Relaxed structures: P4/nmm LiOH(001) on Amm2 BaTiO3(100)

5 cells of LiOH(001) on 4 of BaTiO3(100), with [2-10] along [011]; the film is strained by +2.6% and +2.3% in the plane and −2.4% along its normal. The learned potential PET-MAD placed the film on the substrate, for up to three pairs of terminations. DFT then relaxed up to 6 Å on each side of the interface, with the rest of the substrate held and the rest of the film rigid, and the same atoms of each slab alone.

The interface (20 Ba, 50 H, 50 Li, 110 O and 20 Ti atoms), relaxed in r2SCAN+rVV10:
250
Lattice="8.0268 0 0 0.0211 8.0268 0 0 0 51.84" pbc="T T F"
O 2.067 2.065 6.628
O 6.081 2.065 6.628
O 2.078 6.078 6.628
O 6.091 6.078 6.628
Ba 0.015 4.011 6.675
Ba 4.028 4.011 6.675
Ba 0.026 8.024 6.675
Ba 4.039 8.024 6.675
O 2.048 0.068 8.534
O 6.061 0.068 8.534
O 0.071 2.046 8.534
Ti 1.984 1.973 8.52
O 4.084 2.046 8.534
Ti 5.997 1.973 8.52
O 2.058 4.082 8.534
O 6.072 4.082 8.534
Ti 1.995 5.986 8.52
Ti 6.008 5.986 8.52
O 0.081 6.06 8.534
O 4.095 6.06 8.534
Ba 0.006 0.003 10.571
Ba 4.019 0.003 10.571
O 2.067 2.062 10.563
O 6.08 2.062 10.563
Ba 0.017 4.017 10.571
Ba 4.03 4.017 10.571
O 2.077 6.075 10.563
O 6.09 6.075 10.563
O 2.055 0.081 12.533
O 6.069 0.081 12.533
Ti 1.97 1.965 12.533
Ti 5.984 1.965 12.533
O 0.087 2.055 12.533
O 4.1 2.055 12.533
O 2.066 4.095 12.533
O 6.08 4.095 12.533
Ti 1.981 5.979 12.533
Ti 5.994 5.979 12.533
O 0.097 6.069 12.533
O 4.111 6.069 12.533
Ba 0.005 0.005 14.519
Ba 4.019 0.005 14.519
O 2.067 2.062 14.519
O 6.08 2.062 14.519
Ba 0.016 4.019 14.519
Ba 4.029 4.019 14.519
O 2.078 6.075 14.519
O 6.091 6.075 14.519
O 2.055 0.081 16.504
O 6.069 0.081 16.504
Ti 1.97 1.965 16.504
Ti 5.984 1.965 16.504
O 0.087 2.055 16.504
O 4.1 2.055 16.504
O 2.066 4.095 16.504
O 6.08 4.095 16.504
Ti 1.981 5.979 16.504
Ti 5.994 5.979 16.504
O 0.097 6.069 16.504
O 4.111 6.069 16.504
Ba 0.005 0.005 18.49
Ba 4.019 0.005 18.49
O 2.067 2.062 18.49
O 6.08 2.062 18.49
Ba 0.016 4.019 18.49
Ba 4.029 4.019 18.49
O 2.078 6.075 18.49
O 6.091 6.075 18.49
Ti 1.964 5.964 20.433
Ti 5.977 5.973 20.431
O 2.062 0.087 20.476
O 6.078 0.093 20.47
Ti 1.967 1.957 20.489
Ti 5.98 1.953 20.489
O 0.105 2.061 20.472
O 4.118 2.061 20.48
O 2.074 4.104 20.469
O 6.086 4.116 20.478
O 0.114 6.073 20.465
O 4.126 6.072 20.468
O 2.078 6.041 22.443
O 6.109 6.112 22.438
Ba 4.008 0.041 22.516
Ba 0.028 0.07 22.514
O 2.076 2.037 22.482
O 6.115 2.061 22.476
Ba 0.016 4.011 22.516
Ba 4.044 3.997 22.533
Ti 6.003 6.01 24.265
Ti 1.951 6.114 24.279
O 4.178 2.02 24.401
O 6.135 4.204 24.421
O 0.131 6.064 24.393
O 4.157 6.063 24.375
O 2.129 7.917 24.45
O 6.117 0.084 24.488
Ti 5.961 1.903 24.457
O 0.16 2.045 24.47
Ti 1.944 2.16 24.475
O 2.103 3.997 24.479
H 6.109 3.507 25.901
H 2.503 0.642 25.961
H 7.402 7.718 25.998
H 1.269 4.301 26.066
H 4.171 6.069 26.095
O 2.374 1.491 26.443
O 6.029 2.683 26.451
O 1.14 4.486 27.01
O 7.449 7.627 26.959
Li 4.222 2.065 27.107
O 4.284 6.051 27.067
Li 0.96 0.478 27.568
Li 6.672 1.244 27.578
Li 7.569 3.617 27.568
Li 0.266 6.055 27.601
Li 1.857 2.85 27.717
Li 5.065 4.45 27.694
Li 2.693 5.224 27.834
Li 5.888 6.883 27.759
Li 3.529 7.579 27.847
O 4.982 0.611 28.301
O 3.564 3.488 28.358
O 6.682 5.141 28.433
O 0.228 2.042 28.458
O 1.862 6.975 28.464
H 4.913 0.908 29.214
H 3.72 3.234 29.272
H 0.188 2.018 29.417
H 6.781 5.074 29.387
H 1.722 7.044 29.413
H 2.623 1.189 29.831
H 5.986 2.873 29.832
H 1.088 4.409 29.828
H 4.345 5.98 29.831
H 7.506 7.662 29.828
O 2.691 1.218 30.789
O 5.906 2.823 30.789
O 1.094 4.428 30.789
O 4.309 6.034 30.789
O 7.524 7.639 30.789
Li 1.082 0.415 31.594
Li 6.702 1.217 31.594
Li 4.297 2.02 31.594
Li 1.89 2.823 31.594
Li 7.512 3.626 31.594
Li 5.105 4.428 31.594
Li 2.7 5.231 31.594
Li 0.293 6.033 31.594
Li 5.915 6.836 31.594
Li 3.508 7.639 31.594
O 5.095 0.416 32.398
O 0.283 2.021 32.398
O 3.498 3.626 32.398
O 6.713 5.232 32.398
O 1.901 6.837 32.398
H 5.096 0.416 33.361
H 0.284 2.021 33.361
H 3.499 3.627 33.361
H 6.713 5.232 33.361
H 1.902 6.838 33.361
H 2.691 1.219 33.814
H 5.906 2.824 33.814
H 1.094 4.43 33.814
H 4.309 6.035 33.814
H 7.524 7.64 33.814
O 2.691 1.218 34.778
O 5.906 2.823 34.778
O 1.094 4.428 34.778
O 4.309 6.034 34.778
O 7.524 7.639 34.778
Li 1.082 0.415 35.583
Li 6.702 1.217 35.583
Li 4.297 2.02 35.583
Li 1.89 2.823 35.583
Li 7.512 3.626 35.583
Li 5.105 4.428 35.583
Li 2.7 5.231 35.583
Li 0.293 6.033 35.583
Li 5.915 6.836 35.583
Li 3.508 7.639 35.583
O 5.095 0.416 36.387
O 0.283 2.021 36.387
O 3.498 3.626 36.387
O 6.713 5.232 36.387
O 1.901 6.837 36.387
H 5.096 0.416 37.35
H 0.284 2.021 37.35
H 3.499 3.627 37.35
H 6.713 5.232 37.35
H 1.902 6.838 37.35
H 2.691 1.219 37.803
H 5.906 2.824 37.803
H 1.094 4.43 37.803
H 4.309 6.035 37.803
H 7.524 7.64 37.803
O 2.691 1.218 38.767
O 5.906 2.823 38.767
O 1.094 4.428 38.767
O 4.309 6.034 38.767
O 7.524 7.639 38.767
Li 1.082 0.415 39.572
Li 6.702 1.217 39.572
Li 4.297 2.02 39.572
Li 1.89 2.823 39.572
Li 7.512 3.626 39.572
Li 5.105 4.428 39.572
Li 2.7 5.231 39.572
Li 0.293 6.033 39.572
Li 5.915 6.836 39.572
Li 3.508 7.639 39.572
O 5.095 0.416 40.376
O 0.283 2.021 40.376
O 3.498 3.626 40.376
O 6.713 5.232 40.376
O 1.901 6.837 40.376
H 5.089 0.412 41.335
H 0.277 2.018 41.335
H 3.492 3.623 41.335
H 6.707 5.228 41.335
H 1.895 6.834 41.335
H 2.691 1.213 41.764
H 5.906 2.818 41.764
H 1.094 4.424 41.764
H 4.309 6.029 41.764
H 7.524 7.634 41.764
O 2.701 1.219 42.724
O 5.916 2.824 42.724
O 1.104 4.43 42.724
O 4.319 6.035 42.724
O 7.534 7.64 42.724
Li 1.091 0.417 43.529
Li 6.71 1.219 43.532
Li 4.305 2.022 43.529
Li 1.898 2.824 43.532
Li 7.52 3.627 43.529
Li 5.113 4.429 43.532
Li 2.708 5.233 43.529
Li 0.301 6.035 43.532
Li 5.923 6.838 43.529
Li 3.516 7.64 43.532
O 5.105 0.417 44.337
O 0.293 2.022 44.337
O 3.508 3.627 44.337
O 6.723 5.233 44.337
O 1.911 6.838 44.337
H 5.102 0.411 45.294
H 0.29 2.016 45.294
H 3.505 3.621 45.294
H 6.72 5.227 45.294
H 1.908 6.832 45.294

The strained slab of P4/nmm LiOH(001) alone (50 H, 50 Li and 50 O atoms), relaxed in r2SCAN+rVV10:
150
Lattice="8.0268 0 0 0.0211 8.0268 0 0 0 33.6" pbc="T T F"
H 2.712 1.217 7.087
H 5.921 2.815 7.087
H 1.111 4.416 7.088
H 4.327 6.021 7.082
H 7.547 7.629 7.083
O 2.711 1.215 8.044
O 5.924 2.818 8.045
O 1.113 4.423 8.045
O 4.328 6.028 8.04
O 7.544 7.634 8.041
Li 1.103 0.41 8.847
Li 6.723 1.212 8.848
Li 2.72 5.226 8.847
Li 5.935 6.831 8.842
Li 3.53 7.635 8.846
Li 4.317 2.016 8.853
Li 1.911 2.819 8.854
Li 7.531 3.621 8.85
Li 5.126 4.424 8.851
Li 0.315 6.029 8.85
O 5.12 0.408 9.652
O 0.306 2.015 9.655
O 3.523 3.623 9.656
O 6.737 5.228 9.654
O 1.926 6.832 9.653
H 5.107 0.397 10.612
H 0.289 2.005 10.615
H 3.507 3.621 10.616
H 6.719 5.224 10.614
H 1.914 6.828 10.613
H 2.695 1.215 11.053
H 5.91 2.82 11.053
H 1.097 4.426 11.053
H 4.312 6.031 11.053
H 7.529 7.636 11.053
O 2.706 1.218 12.013
O 5.921 2.823 12.013
O 1.109 4.428 12.013
O 4.324 6.034 12.013
O 7.539 7.639 12.013
Li 1.098 0.415 12.817
Li 6.718 1.217 12.817
Li 4.312 2.02 12.817
Li 1.906 2.823 12.817
Li 7.527 3.626 12.817
Li 5.121 4.428 12.817
Li 2.716 5.231 12.817
Li 0.309 6.033 12.817
Li 5.931 6.836 12.817
Li 3.524 7.639 12.817
O 5.111 0.416 13.621
O 0.299 2.021 13.621
O 3.514 3.626 13.621
O 6.729 5.232 13.621
O 1.917 6.837 13.621
H 5.111 0.416 14.585
H 0.299 2.021 14.585
H 3.514 3.627 14.585
H 6.729 5.232 14.585
H 1.917 6.838 14.585
H 2.707 1.219 15.038
H 5.922 2.824 15.038
H 1.11 4.43 15.038
H 4.325 6.035 15.038
H 7.54 7.64 15.038
O 2.706 1.218 16.002
O 5.921 2.823 16.002
O 1.109 4.428 16.002
O 4.324 6.034 16.002
O 7.539 7.639 16.002
Li 1.098 0.415 16.806
Li 6.718 1.217 16.806
Li 4.312 2.02 16.806
Li 1.906 2.823 16.806
Li 7.527 3.626 16.806
Li 5.121 4.428 16.806
Li 2.716 5.231 16.806
Li 0.309 6.033 16.806
Li 5.931 6.836 16.806
Li 3.524 7.639 16.806
O 5.111 0.416 17.61
O 0.299 2.021 17.61
O 3.514 3.626 17.61
O 6.729 5.232 17.61
O 1.917 6.837 17.61
H 5.111 0.416 18.574
H 0.299 2.021 18.574
H 3.514 3.627 18.574
H 6.729 5.232 18.574
H 1.917 6.838 18.574
H 2.707 1.219 19.026
H 5.922 2.824 19.026
H 1.11 4.43 19.026
H 4.325 6.035 19.026
H 7.54 7.64 19.026
O 2.706 1.218 19.99
O 5.921 2.823 19.99
O 1.109 4.428 19.99
O 4.324 6.034 19.99
O 7.539 7.639 19.99
Li 1.098 0.415 20.795
Li 6.718 1.217 20.795
Li 4.312 2.02 20.795
Li 1.906 2.823 20.795
Li 7.527 3.626 20.795
Li 5.121 4.428 20.795
Li 2.716 5.231 20.795
Li 0.309 6.033 20.795
Li 5.931 6.836 20.795
Li 3.524 7.639 20.795
O 5.111 0.416 21.599
O 0.299 2.021 21.599
O 3.514 3.626 21.599
O 6.729 5.232 21.599
O 1.917 6.837 21.599
H 5.104 0.412 22.558
H 0.292 2.018 22.558
H 3.507 3.623 22.558
H 6.722 5.228 22.558
H 1.91 6.834 22.558
H 2.707 1.213 22.987
H 5.922 2.818 22.987
H 1.11 4.424 22.987
H 4.325 6.029 22.987
H 7.54 7.634 22.987
O 2.716 1.219 23.947
O 5.931 2.824 23.947
O 1.119 4.43 23.947
O 4.334 6.035 23.947
O 7.549 7.64 23.947
Li 1.106 0.417 24.752
Li 6.726 1.219 24.755
Li 4.321 2.022 24.752
Li 1.914 2.824 24.755
Li 7.536 3.627 24.752
Li 5.129 4.429 24.755
Li 2.724 5.233 24.752
Li 0.317 6.035 24.755
Li 5.939 6.838 24.752
Li 3.532 7.64 24.755
O 5.121 0.417 25.56
O 0.309 2.022 25.56
O 3.524 3.627 25.56
O 6.739 5.233 25.56
O 1.927 6.838 25.56
H 5.117 0.411 26.517
H 0.305 2.016 26.517
H 3.52 3.621 26.517
H 6.735 5.227 26.517
H 1.923 6.832 26.517

The interface (20 Ba, 50 H, 50 Li, 110 O and 20 Ti atoms), relaxed in r2SCAN+rVV10:
250
Lattice="8.0268 0 0 0.0211 8.0268 0 0 0 51.84" pbc="T T F"
O 2.101 0.146 6.537
O 6.114 0.146 6.537
O 0.157 2.097 6.536
O 4.17 2.097 6.536
O 2.112 4.159 6.537
O 6.125 4.159 6.537
O 0.167 6.111 6.536
O 4.181 6.111 6.536
Ti 1.956 1.95 6.657
Ti 5.97 1.95 6.657
Ti 1.967 5.963 6.657
Ti 5.98 5.963 6.657
Ba 0.008 0.006 8.454
Ba 4.022 0.006 8.454
O 2.075 2.068 8.536
O 6.088 2.068 8.536
Ba 0.019 4.019 8.454
Ba 4.032 4.019 8.454
O 2.085 6.081 8.536
O 6.099 6.081 8.536
O 2.066 0.1 10.523
O 6.08 0.1 10.523
Ti 1.951 1.947 10.539
Ti 5.965 1.947 10.539
O 0.108 2.064 10.522
O 4.121 2.064 10.522
O 2.077 4.114 10.523
O 6.09 4.114 10.523
Ti 1.962 5.961 10.539
Ti 5.975 5.961 10.539
O 0.118 6.078 10.522
O 4.132 6.078 10.522
Ba 0.005 0.005 12.504
Ba 4.019 0.005 12.504
O 2.067 2.062 12.504
O 6.08 2.062 12.504
Ba 0.016 4.019 12.504
Ba 4.029 4.019 12.504
O 2.078 6.075 12.504
O 6.091 6.075 12.504
O 2.055 0.081 14.489
O 6.069 0.081 14.489
Ti 1.97 1.965 14.489
Ti 5.984 1.965 14.489
O 0.087 2.055 14.489
O 4.1 2.055 14.489
O 2.066 4.095 14.489
O 6.08 4.095 14.489
Ti 1.981 5.979 14.489
Ti 5.994 5.979 14.489
O 0.097 6.069 14.489
O 4.111 6.069 14.489
Ba 0.005 0.005 16.475
Ba 4.019 0.005 16.475
O 2.067 2.062 16.475
O 6.08 2.062 16.475
Ba 0.016 4.019 16.475
Ba 4.029 4.019 16.475
O 2.078 6.075 16.475
O 6.091 6.075 16.475
O 2.055 0.081 18.461
O 6.069 0.081 18.461
Ti 1.97 1.965 18.461
Ti 5.984 1.965 18.461
O 0.087 2.055 18.461
O 4.1 2.055 18.461
O 2.066 4.095 18.461
O 6.08 4.095 18.461
Ti 1.981 5.979 18.461
Ti 5.994 5.979 18.461
O 0.097 6.069 18.461
O 4.111 6.069 18.461
Ba 0.006 0.012 20.423
Ba 4.024 0.014 20.426
O 2.068 2.062 20.444
O 6.078 2.062 20.438
Ba 0.019 4.016 20.425
Ba 4.031 4.014 20.424
O 2.082 6.07 20.437
O 6.088 6.075 20.438
O 2.052 0.073 22.439
O 6.046 0.077 22.448
O 6.065 4.08 22.442
O 0.09 6.049 22.43
Ti 2.005 5.987 22.447
Ti 5.997 5.98 22.446
O 4.098 6.053 22.445
Ti 1.986 1.976 22.474
Ti 5.992 1.992 22.476
O 0.082 2.054 22.454
O 4.085 2.063 22.472
O 2.077 4.077 22.466
Ba 4.013 0.018 24.348
Ba 0.05 4.038 24.336
Ba 8.023 8.004 24.274
O 2.061 2.031 24.414
O 6.092 2.086 24.381
Ba 4.042 4.023 24.375
O 2.083 6.092 24.356
O 6.096 6.061 24.36
H 1.96 5.456 25.894
H 5.503 6.407 25.895
H 6.444 2.854 26.021
H 2.878 1.895 26.051
H 0.874 0.91 26.472
O 6.677 3.364 26.837
O 1.887 5.037 26.799
O 5.103 6.655 26.778
O 3.373 1.804 26.902
O 0.384 0.35 27.091
Li 4.275 0.19 27.64
Li 0.281 4.264 27.621
Li 5.904 5.017 27.605
Li 3.526 5.835 27.608
Li 5.022 2.594 27.672
Li 2.637 3.484 27.682
Li 1.156 6.661 27.717
Li 6.705 7.482 27.654
Li 7.47 1.89 27.895
Li 1.958 1.071 28.135
O 4.29 4.235 28.442
O 7.508 5.856 28.411
O 5.827 1.01 28.505
O 1.065 2.764 28.612
O 2.791 7.387 28.569
H 4.296 4.283 29.402
H 7.489 5.832 29.372
H 5.755 0.95 29.462
H 2.903 7.245 29.513
H 1.045 2.944 29.556
H 0.268 0.251 29.944
H 3.561 1.926 29.947
H 6.697 3.479 29.944
H 1.916 5.098 29.943
H 5.143 6.686 29.943
O 0.293 0.272 30.905
O 3.508 1.877 30.905
O 6.723 3.482 30.905
O 1.911 5.088 30.905
O 5.127 6.693 30.905
Li 4.305 0.271 31.71
Li 1.9 1.074 31.71
Li 7.52 1.876 31.71
Li 5.115 2.679 31.71
Li 2.708 3.482 31.71
Li 0.303 4.285 31.71
Li 5.923 5.087 31.71
Li 3.518 5.89 31.71
Li 1.111 6.692 31.71
Li 6.733 7.496 31.71
O 5.913 1.075 32.513
O 1.101 2.68 32.513
O 4.316 4.285 32.513
O 7.531 5.891 32.513
O 2.719 7.496 32.513
H 5.913 1.075 33.477
H 1.101 2.681 33.477
H 4.316 4.286 33.477
H 7.531 5.891 33.477
H 2.719 7.497 33.477
H 0.294 0.273 33.93
H 3.509 1.878 33.93
H 6.724 3.483 33.93
H 1.912 5.089 33.93
H 5.127 6.694 33.93
O 0.293 0.272 34.894
O 3.508 1.877 34.894
O 6.723 3.482 34.894
O 1.911 5.088 34.894
O 5.127 6.693 34.894
Li 4.305 0.271 35.699
Li 1.9 1.074 35.699
Li 7.52 1.876 35.699
Li 5.115 2.679 35.699
Li 2.708 3.482 35.699
Li 0.303 4.285 35.699
Li 5.923 5.087 35.699
Li 3.518 5.89 35.699
Li 1.111 6.692 35.699
Li 6.733 7.496 35.699
O 5.913 1.075 36.502
O 1.101 2.68 36.502
O 4.316 4.285 36.502
O 7.531 5.891 36.502
O 2.719 7.496 36.502
H 5.913 1.075 37.466
H 1.101 2.681 37.466
H 4.316 4.286 37.466
H 7.531 5.891 37.466
H 2.719 7.497 37.466
H 0.294 0.273 37.919
H 3.509 1.878 37.919
H 6.724 3.483 37.919
H 1.912 5.089 37.919
H 5.127 6.694 37.919
O 0.293 0.272 38.883
O 3.508 1.877 38.883
O 6.723 3.482 38.883
O 1.911 5.088 38.883
O 5.127 6.693 38.883
Li 4.305 0.271 39.687
Li 1.9 1.074 39.688
Li 7.52 1.876 39.687
Li 5.115 2.679 39.688
Li 2.708 3.482 39.687
Li 0.303 4.285 39.688
Li 5.923 5.087 39.687
Li 3.518 5.89 39.688
Li 1.111 6.692 39.687
Li 6.733 7.496 39.688
O 5.913 1.075 40.491
O 1.101 2.68 40.491
O 4.316 4.285 40.491
O 7.531 5.891 40.491
O 2.719 7.496 40.491
H 5.906 1.071 41.45
H 1.094 2.677 41.45
H 4.309 4.282 41.45
H 7.524 5.888 41.45
H 2.712 7.493 41.45
H 0.294 0.267 41.88
H 3.509 1.872 41.88
H 6.724 3.477 41.88
H 1.912 5.083 41.88
H 5.127 6.688 41.88
O 0.303 0.273 42.84
O 3.518 1.878 42.84
O 6.733 3.484 42.84
O 1.921 5.089 42.84
O 5.136 6.694 42.84
Li 4.313 0.272 43.648
Li 1.908 1.076 43.645
Li 7.528 1.878 43.648
Li 5.123 2.681 43.645
Li 2.716 3.483 43.648
Li 0.311 4.287 43.645
Li 5.931 5.088 43.648
Li 3.526 5.892 43.645
Li 1.119 6.694 43.648
Li 6.741 7.497 43.645
O 5.923 1.076 44.453
O 1.111 2.681 44.453
O 4.326 4.287 44.453
O 7.541 5.892 44.453
O 2.729 7.497 44.453
H 5.919 1.07 45.41
H 1.107 2.675 45.41
H 4.322 4.28 45.41
H 7.537 5.886 45.41
H 2.726 7.491 45.41
